Relaxed structures: amorphous SiO2/HfO2 with an oxide layer of 75% Ag and 25% La

Each slab has the added oxide between SiO2 below and HfO2 above. Learned potentials melted, quenched and relaxed it. DFT then relaxed only its middle, for up to 12 steps.

A slab (Ag6Hf24La2O102Si24), relaxed in r2SCAN:
158
Lattice="10.5 0 0 0 10.5 0 0 0 29" pbc="T T F"
O 0.847 8.879 5.25
O 0.932 1.259 5.466
O 0.265 6.257 5.577
O 2.784 7.264 5.593
Si 1.23 7.497 6.021
Si 0.783 10.255 6.101
O 1.045 3.868 6.171
O 8.918 4.305 6.239
O 5.348 8.243 6.203
O 4.71 5.647 6.33
Si 4.135 7.156 6.449
Si 10.377 4.962 6.484
Si 1.398 2.364 6.595
O 9.794 10.191 6.698
O 8.168 1.87 6.821
O 2.973 2.084 6.896
O 4.761 0.127 6.987
O 6.418 3.913 7.017
O 2.071 10.156 7.12
Si 7.937 3.423 7.194
O 7.31 9.97 7.202
Si 5.804 9.42 7.271
Si 8.584 0.428 7.445
Si 3.33 0.616 7.526
Si 5.347 4.935 7.646
O 1.03 7.616 7.65
O 0.608 2.029 7.976
O 10.328 5.417 8.046
O 3.703 7.353 8.008
O 4.253 4.157 8.555
O 5.888 6.121 8.668
O 8.192 3.64 8.768
Si 0.256 6.779 8.815
O 5.713 8.797 8.774
O 9.165 0.664 8.966
O 3.46 0.611 9.133
Si 4.938 7.411 9.065
O 9.327 7.429 9.342
Si 10.453 1.571 9.377
Si 4.272 3.554 10.056
O 1.074 0.767 10.204
O 5.432 2.449 10.158
O 2.831 2.839 10.334
O 10.099 2.856 10.284
Si 8.735 3.732 10.295
Si 2.641 1.192 10.412
O 0.748 6.505 10.368
O 4.551 7.366 10.631
O 7.037 0.445 10.838
Si 9.611 6.721 10.843
O 8.983 5.225 10.854
O 4.548 4.754 11.093
Si 6.528 1.9 11.234
O 7.687 3.043 11.29
La 7.119 8.796 11.459
Si 4.693 6.186 11.849
O 3.103 0.72 11.857
O 9.108 7.682 11.976
O 6.134 6.58 12.441
Ag 1.773 4.971 12.568
O 5.859 1.95 12.719
Ag 1.741 2.037 13.049
O 3.53 6.179 12.977
Ag 2.892 9.606 13.189
O 0.264 3.62 13.31
O 6.289 9.879 13.268
Si 5.816 0.819 13.881
Ag 6.635 5.395 14.212
Ag 5.4 8.451 14.506
O 4.407 0.63 14.596
O 2.337 8.184 14.665
Si 10.18 3.974 14.765
O 9.487 5.485 14.804
O 6.963 1.23 14.992
O 8.987 2.942 15.209
La 3.2 6.009 15.443
Ag 3.027 1.751 15.63
Si 7.523 2.53 15.744
O 6.506 3.799 15.774
Si 1.447 8.773 15.844
O 0.877 4.025 15.858
O 0.972 10.301 15.922
Si 9.371 6.584 15.988
O 5.076 7.024 15.969
O 7.984 7.342 15.997
O 0.248 7.549 15.999
O 2.245 8.488 17.281
O 7.429 2.089 17.357
O 4.232 4.975 17.419
Hf 6.427 7.664 17.356
O 9.638 5.858 17.491
O 7.456 9.497 17.494
O 2.051 2.171 17.555
O 4.829 2.056 17.717
O 10.045 2.144 17.707
O 1.805 5.67 17.73
O 4.944 9.227 17.689
Hf 5.905 3.923 17.838
O 6.85 5.703 17.837
Hf 0.714 0.486 17.872
Hf 0.836 3.815 17.922
Hf 6.052 0.405 18.039
O 10.237 9.147 18.016
Hf 0.724 7.324 18.247
O 2.291 0.202 19.093
Hf 3.519 8.97 19.132
Hf 3.402 2.087 19.173
Hf 8.661 2.208 19.197
Hf 3.374 5.571 19.187
Hf 8.378 5.687 19.227
O 7.499 7.58 19.219
Hf 8.616 9.275 19.2
O 7.418 3.818 19.324
O 2.217 3.799 19.431
O 7.444 0.532 19.491
O 9.958 4.002 19.53
O 4.708 7.252 19.503
O 2.195 7.408 19.58
O 4.749 0.35 19.665
O 10.002 0.502 19.653
O 4.742 3.876 19.654
O 9.907 7.235 19.732
O 3.581 2.131 21.305
O 8.828 2.13 21.301
O 3.576 5.623 21.307
O 8.825 5.623 21.309
O 3.579 9.122 21.308
O 8.828 9.12 21.307
O 0.853 2.126 21.502
O 6.105 2.125 21.497
O 0.851 5.625 21.51
O 6.102 5.624 21.504
O 0.853 9.122 21.505
O 6.103 9.123 21.502
Hf 4.991 0.375 21.791
Hf 10.242 0.374 21.789
Hf 4.988 3.874 21.79
Hf 10.238 3.874 21.794
Hf 4.988 7.372 21.791
Hf 10.238 7.374 21.797
Hf 2.326 2.125 22.889
Hf 7.575 2.125 22.886
Hf 2.325 5.623 22.894
Hf 7.573 5.623 22.892
Hf 2.324 9.123 22.892
Hf 7.574 9.123 22.89
O 1.178 0.375 23.315
O 3.619 0.376 23.261
O 6.428 0.376 23.315
O 8.867 0.377 23.256
O 1.176 3.873 23.321
O 3.616 3.874 23.264
O 6.426 3.873 23.315
O 8.867 3.873 23.266
O 1.176 7.376 23.325
O 3.616 7.373 23.262
O 6.425 7.375 23.318
O 8.866 7.374 23.267
